Relaxed structures: P4/mmm MnIr(101) on R-3c Al2O3(01-12)

2 cells of MnIr(101) on 2 of Al2O3(01-12), with [1-1-1] along [01-1-1]; the film is strained by +2.4% and −3.7% in the plane and +0.7% along its normal. The learned potential PET-MAD placed the film on the substrate, for up to three pairs of terminations. DFT then relaxed up to 6 Å on each side of the interface, with the rest of the substrate held and the rest of the film rigid, and the same atoms of each slab alone.

The interface (40 Al, 24 Ir, 24 Mn and 60 O atoms), relaxed in r2SCAN+rVV10:
148
Lattice="0 5.1145 0 -9.4981 0 0 0 0 43.2" pbc="T T F"
O -6.357 1.017 7.098
O -1.608 1.017 7.098
O -5.515 3.575 7.1
O -0.766 3.575 7.1
Al -4.884 0.123 7.507
Al -0.135 0.123 7.507
Al -6.988 2.68 7.507
Al -2.239 2.68 7.507
O -8.568 1.597 8.013
O -3.819 1.597 8.013
O -8.053 4.154 8.013
O -3.304 4.154 8.013
Al -7.141 0.474 8.788
Al -2.392 0.474 8.788
Al -9.48 3.032 8.789
Al -4.731 3.032 8.789
O -6.388 2.291 9.237
O -1.639 2.291 9.237
O -5.484 4.849 9.238
O -0.735 4.849 9.238
O -7.86 0.562 10.514
O -3.111 0.562 10.514
O -8.762 3.118 10.515
O -4.013 3.118 10.515
Al -7.122 2.348 10.9
Al -2.373 2.348 10.9
Al -4.75 4.905 10.901
Al -0.001 4.905 10.901
O -5.669 1.233 11.608
O -0.92 1.233 11.608
O -6.203 3.791 11.608
O -1.454 3.791 11.608
Al -7.124 0.119 12.316
Al -2.375 0.119 12.316
Al -4.749 2.676 12.316
Al 0 2.676 12.316
O -7.851 1.909 12.671
O -3.102 1.909 12.671
O -8.771 4.466 12.671
O -4.022 4.466 12.671
O -6.396 0.206 14.017
O -1.647 0.206 14.017
O -5.476 2.763 14.017
O -0.727 2.763 14.017
Al -7.124 1.996 14.372
Al -2.375 1.996 14.372
Al -4.749 4.553 14.372
Al 0 4.553 14.372
O -8.578 0.881 15.08
O -3.829 0.881 15.08
O -8.044 3.438 15.08
O -3.295 3.438 15.08
Al -4.749 2.323 15.788
Al 0 2.323 15.788
Al -7.124 4.881 15.788
Al -2.375 4.881 15.788
O -6.396 1.556 16.143
O -1.647 1.556 16.143
O -5.476 4.114 16.143
O -0.727 4.114 16.143
O -8.771 2.411 17.488
O -4.022 2.411 17.488
O -7.851 4.968 17.488
O -3.102 4.968 17.488
Al -7.124 1.643 17.844
Al -2.375 1.643 17.844
Al -4.749 4.201 17.844
Al 0 4.201 17.844
O -5.665 0.532 18.544
O -0.923 0.525 18.544
O -6.204 3.087 18.545
O -1.457 3.083 18.544
Al -9.495 1.962 19.245
Al -4.748 1.975 19.266
Al -7.12 4.529 19.259
Al -2.382 4.522 19.256
O -7.848 1.208 19.625
O -3.108 1.196 19.637
O -8.769 3.755 19.622
O -4.021 3.762 19.64
O -0.736 2.026 20.923
O -6.406 4.604 20.942
O -1.656 4.595 20.944
O -5.454 2.055 20.955
Al -7.074 1.285 21.326
Al -2.386 1.271 21.338
Al -0.006 3.837 21.311
Al -4.786 3.838 21.355
O -8.572 0.152 22.039
O -3.804 0.138 22.136
O -8.056 2.699 22.074
O -3.312 2.704 22.099
Al -0.018 1.617 22.649
Al -2.329 4.159 22.723
Al -4.743 1.648 22.837
Al -7.164 4.22 22.793
O -6.315 0.778 23.028
O -0.784 3.288 23.011
O -1.557 0.758 23.07
O -5.58 3.358 23.088
Mn -1.233 0.867 25.065
Mn -5.884 3.405 25.084
Ir -6.017 0.879 25.217
Mn -8.334 2.168 25.238
Ir -1.218 3.449 25.199
Ir -3.579 2.17 25.265
Ir -8.317 4.689 25.252
Mn -3.626 4.753 25.254
Ir -9.254 0.994 27.368
Mn -4.491 0.973 27.356
Ir -6.844 2.266 27.362
Mn -2.071 2.254 27.374
Mn -9.219 3.543 27.387
Ir -4.479 3.526 27.393
Mn -6.846 4.811 27.354
Ir -2.088 4.803 27.352
Mn -7.735 1.075 29.535
Mn -2.981 3.635 29.545
Ir -5.362 4.909 29.545
Mn -0.616 4.913 29.547
Ir -2.989 1.076 29.55
Mn -5.361 2.349 29.553
Ir -0.614 2.354 29.569
Ir -7.737 3.632 29.551
Ir -6.255 1.185 31.724
Mn -1.506 1.185 31.724
Mn -8.63 2.464 31.724
Ir -3.881 2.464 31.724
Mn -6.255 3.743 31.724
Ir -1.506 3.743 31.724
Ir -8.63 5.021 31.724
Mn -3.881 5.021 31.724
Mn -7.122 0.029 33.913
Ir -2.373 0.029 33.913
Ir -9.496 1.307 33.913
Mn -4.747 1.307 33.913
Ir -7.122 2.586 33.913
Mn -2.373 2.586 33.913
Mn -9.496 3.865 33.913
Ir -4.747 3.865 33.913
Ir -5.614 0.15 36.103
Mn -0.865 0.15 36.103
Mn -7.989 1.429 36.103
Ir -3.24 1.429 36.103
Mn -5.614 2.708 36.103
Ir -0.865 2.708 36.103
Ir -7.989 3.986 36.103
Mn -3.24 3.986 36.103

The strained slab of P4/mmm MnIr(101) alone (24 Ir and 24 Mn atoms), relaxed in r2SCAN+rVV10:
48
Lattice="0 5.1145 0 -9.4981 0 0 0 0 24" pbc="T T F"
Mn -1.154 1.02 6.505
Mn -8.278 2.299 6.505
Mn -5.903 3.577 6.505
Mn -3.529 4.856 6.505
Ir -5.899 1.012 6.631
Ir -3.525 2.29 6.631
Ir -1.151 3.569 6.631
Ir -8.274 4.848 6.631
Mn -4.402 1.089 8.743
Mn -2.027 2.368 8.743
Mn -9.151 3.646 8.743
Mn -6.776 4.925 8.743
Ir -9.155 1.093 8.755
Ir -6.781 2.372 8.755
Ir -4.406 3.65 8.755
Ir -2.032 4.929 8.755
Mn -7.671 1.199 10.922
Ir -2.924 1.199 10.923
Mn -5.296 2.478 10.922
Ir -0.549 2.477 10.923
Ir -7.673 3.756 10.923
Mn -2.922 3.756 10.922
Ir -5.298 5.034 10.923
Mn -0.547 5.035 10.922
Ir -8.569 0.035 13.095
Mn -3.82 0.035 13.095
Ir -6.194 1.314 13.095
Mn -1.445 1.314 13.095
Mn -8.569 2.592 13.095
Ir -3.82 2.592 13.095
Mn -6.194 3.871 13.095
Ir -1.445 3.871 13.095
Mn -7.061 0.157 15.285
Ir -2.312 0.157 15.285
Ir -9.435 1.435 15.285
Mn -4.686 1.435 15.285
Ir -7.061 2.714 15.285
Mn -2.312 2.714 15.285
Mn -9.435 3.993 15.285
Ir -4.686 3.993 15.285
Ir -5.553 0.278 17.475
Mn -0.804 0.278 17.475
Mn -7.928 1.557 17.475
Ir -3.179 1.557 17.475
Mn -5.553 2.836 17.475
Ir -0.804 2.836 17.475
Ir -7.928 4.114 17.475
Mn -3.179 4.114 17.475
